Relaxed structures: Mg0.375Zn0.625O/Mg0.0625Zn0.9375O on Mg0.0625Zn0.9375O(0001)

Each layer is strained to the substrate's lattice, and an alloy is one quasirandom cell.

Bulk Mg0.375Zn0.625O, strained in its (0001) plane (6 Mg, 16 O and 10 Zn atoms), relaxed in r2SCAN+rVV10:
32
Lattice="6.458 0 0 -3.229 5.5928 0 0 0 10.3656" pbc="T T T"
O 1.6 0.936 0.635
O 4.852 0.938 0.642
O 3.223 3.721 0.648
O 0.001 3.726 0.681
Zn 3.223 1.846 1.28
Mg 0 1.86 1.272
Zn -1.625 4.672 1.277
Zn 1.619 4.675 1.289
O -0.001 1.876 3.235
O 3.223 1.853 3.261
O -1.612 4.657 3.257
O 1.609 4.659 3.272
Zn 1.592 0.927 3.884
Zn 4.858 0.94 3.879
Mg -0.004 3.726 3.861
Zn 3.233 3.725 3.87
O 0.014 3.734 5.824
O 1.607 0.928 5.866
O 4.85 0.926 5.862
O 3.224 3.729 5.855
Zn -0.007 1.887 6.484
Zn 3.235 1.865 6.468
Zn -1.602 4.639 6.47
Mg 1.613 4.657 6.456
O 3.23 1.865 8.448
O -1.619 4.66 8.449
O 1.631 4.668 8.42
O -0.001 1.861 8.465
Mg 1.624 0.932 9.031
Mg 4.834 0.931 9.039
Mg 3.228 3.723 9.043
Zn 0.014 3.744 9.058

A superlattice of the two layers (10 Mg, 48 O and 38 Zn atoms), relaxed in r2SCAN:
96
Lattice="6.458 0 0 -3.229 5.5928 0 0 0 31.1679" pbc="T T T"
O 1.594 0.929 0.66
O 4.844 0.928 0.662
O -0.01 3.704 0.673
O 3.216 3.717 0.662
Mg -0.009 1.848 1.274
Zn 3.219 1.844 1.28
Zn -1.623 4.658 1.277
Zn 1.6 4.658 1.284
O -0.007 1.879 3.231
O 3.221 1.858 3.259
O -1.615 4.656 3.257
O 1.593 4.655 3.268
Zn 1.59 0.931 3.88
Zn 4.854 0.937 3.879
Mg -0.015 3.723 3.868
Zn 3.224 3.731 3.874
O 0.014 3.739 5.823
O 1.611 0.935 5.86
O 4.851 0.923 5.859
O 3.219 3.739 5.856
Zn -0.006 1.889 6.482
Zn 3.24 1.872 6.47
Zn -1.602 4.646 6.472
Mg 1.609 4.659 6.462
O 3.239 1.872 8.446
O -1.614 4.669 8.447
O 1.639 4.676 8.418
O 0.008 1.861 8.459
Mg 1.635 0.94 9.027
Mg 4.841 0.938 9.037
Mg 3.235 3.728 9.038
Zn 0.021 3.747 9.056
O 1.608 0.956 10.991
O 4.867 0.955 10.998
O 0.012 3.732 11.041
O 3.238 3.739 10.999
Mg 0.009 1.871 11.645
Zn 3.237 1.863 11.634
Zn -1.61 4.69 11.633
Zn 1.631 4.689 11.642
O 0.008 1.904 13.606
O 3.236 1.878 13.611
O -1.598 4.678 13.612
O 1.615 4.678 13.618
Zn 1.609 0.948 14.241
Zn 4.863 0.951 14.24
Mg 0.008 3.757 14.23
Zn 3.238 3.752 14.228
O 1.605 0.942 16.22
O 4.862 0.943 16.22
O 0.004 3.713 16.189
O 3.234 3.733 16.212
Mg 0.004 1.872 16.843
Zn 3.234 1.858 16.83
Zn -1.594 4.662 16.832
Zn 1.602 4.663 16.828
O 0.002 1.864 18.802
O 3.231 1.86 18.813
O -1.609 4.659 18.814
O 1.613 4.66 18.811
Zn 1.611 0.932 19.447
Zn 4.85 0.932 19.447
Zn 3.23 3.727 19.434
Zn 0.002 3.721 19.45
O 1.612 0.926 21.424
O 4.844 0.926 21.424
O -0.001 3.719 21.426
O 3.228 3.722 21.415
Zn 3.228 1.859 22.048
Zn -1.617 4.652 22.048
Zn 1.615 4.653 22.048
Zn -0.001 1.856 22.058
O -0.004 1.855 24.036
O 3.225 1.856 24.026
O -1.62 4.651 24.025
O 1.611 4.651 24.026
Zn 1.615 0.92 24.656
Zn 4.834 0.92 24.656
Zn -0.004 3.725 24.656
Zn 3.225 3.719 24.656
O 1.595 0.928 26.634
O 4.85 0.929 26.633
O -0.007 3.705 26.633
O 3.222 3.719 26.632
Zn 3.222 1.844 27.245
Zn -1.613 4.655 27.248
Zn 1.599 4.655 27.247
Mg -0.007 1.855 27.251
O -0.01 1.855 29.214
O 3.22 1.852 29.223
O -1.623 4.648 29.228
O 1.603 4.649 29.227
Zn 1.605 0.922 29.852
Zn 4.833 0.921 29.854
Zn -0.009 3.717 29.861
Zn 3.219 3.716 29.851

A superlattice of the two layers (9 Mg, 48 O and 39 Zn atoms), relaxed in r2SCAN:
96
Lattice="6.458 0 0 -3.229 5.5928 0 0 0 31.1679" pbc="T T T"
O 3.207 1.843 0.667
O -0.021 1.855 0.665
O -1.628 4.638 0.664
O 1.583 4.635 0.675
Zn 1.585 0.909 1.289
Zn 4.832 0.913 1.287
Mg -0.027 3.707 1.271
Zn 3.212 3.715 1.283
O 0.007 3.724 3.228
O 1.605 0.92 3.27
O 4.842 0.908 3.268
O 3.213 3.724 3.264
Zn -0.014 1.875 3.887
Zn 3.233 1.858 3.877
Zn -1.608 4.631 3.879
Mg 1.602 4.644 3.869
O 1.637 4.663 5.825
O 0.006 1.85 5.865
O 3.238 1.861 5.853
O -1.615 4.656 5.854
Mg 1.634 0.928 6.431
Mg 4.84 0.924 6.443
Mg 3.234 3.717 6.447
Zn 0.021 3.735 6.463
O 1.615 0.945 8.395
O 4.871 0.941 8.404
O 0.018 3.724 8.446
O 3.241 3.73 8.408
Mg 0.015 1.861 9.04
Zn 3.243 1.854 9.039
Zn -1.605 4.681 9.038
Zn 1.635 4.678 9.057
O 0.014 1.894 10.997
O 3.243 1.873 11.016
O -1.591 4.673 11.017
O 1.62 4.67 11.035
Zn 1.612 0.947 11.639
Zn 4.873 0.952 11.641
Mg 0.009 3.74 11.633
Zn 3.251 3.745 11.634
O 1.631 0.948 13.617
O 4.868 0.936 13.62
O 0.036 3.753 13.593
O 3.241 3.751 13.616
Zn 0.013 1.896 14.238
Zn 3.257 1.883 14.229
Zn -1.585 4.663 14.232
Mg 1.635 4.675 14.236
O 0.018 1.883 16.216
O 3.251 1.88 16.212
O -1.593 4.675 16.213
O 1.632 4.676 16.197
Zn 1.635 0.949 16.838
Zn 4.864 0.942 16.846
Zn 3.245 3.747 16.84
Zn 0.024 3.747 16.851
O 1.625 0.945 18.818
O 4.857 0.945 18.824
O 0.013 3.741 18.827
O 3.24 3.741 18.819
Zn 3.239 1.877 19.448
Zn -1.605 4.674 19.449
Zn 0.013 1.876 19.457
Zn 1.628 4.673 19.452
O -0.002 1.869 21.437
O 3.226 1.871 21.426
O -1.619 4.666 21.426
O 1.612 4.666 21.429
Zn 1.617 0.934 22.058
Zn 4.834 0.935 22.057
Zn -0.004 3.739 22.057
Zn 3.225 3.733 22.058
O 1.59 0.933 24.035
O 4.841 0.934 24.034
O -0.014 3.711 24.034
O 3.215 3.724 24.035
Mg -0.014 1.86 24.648
Zn 3.215 1.849 24.65
Zn -1.62 4.66 24.652
Zn 1.591 4.661 24.651
O 3.207 1.849 26.63
O -0.023 1.852 26.609
O -1.635 4.646 26.633
O 1.589 4.647 26.631
Zn 1.586 0.921 27.254
Zn 4.826 0.921 27.255
Zn -0.023 3.708 27.264
Zn 3.204 3.714 27.251
O 1.588 0.914 29.229
O 4.818 0.913 29.231
O -0.025 3.709 29.243
O 3.202 3.709 29.23
Zn -0.026 1.839 29.86
Zn 3.202 1.845 29.858
Zn -1.646 4.645 29.856
Zn 1.594 4.645 29.863
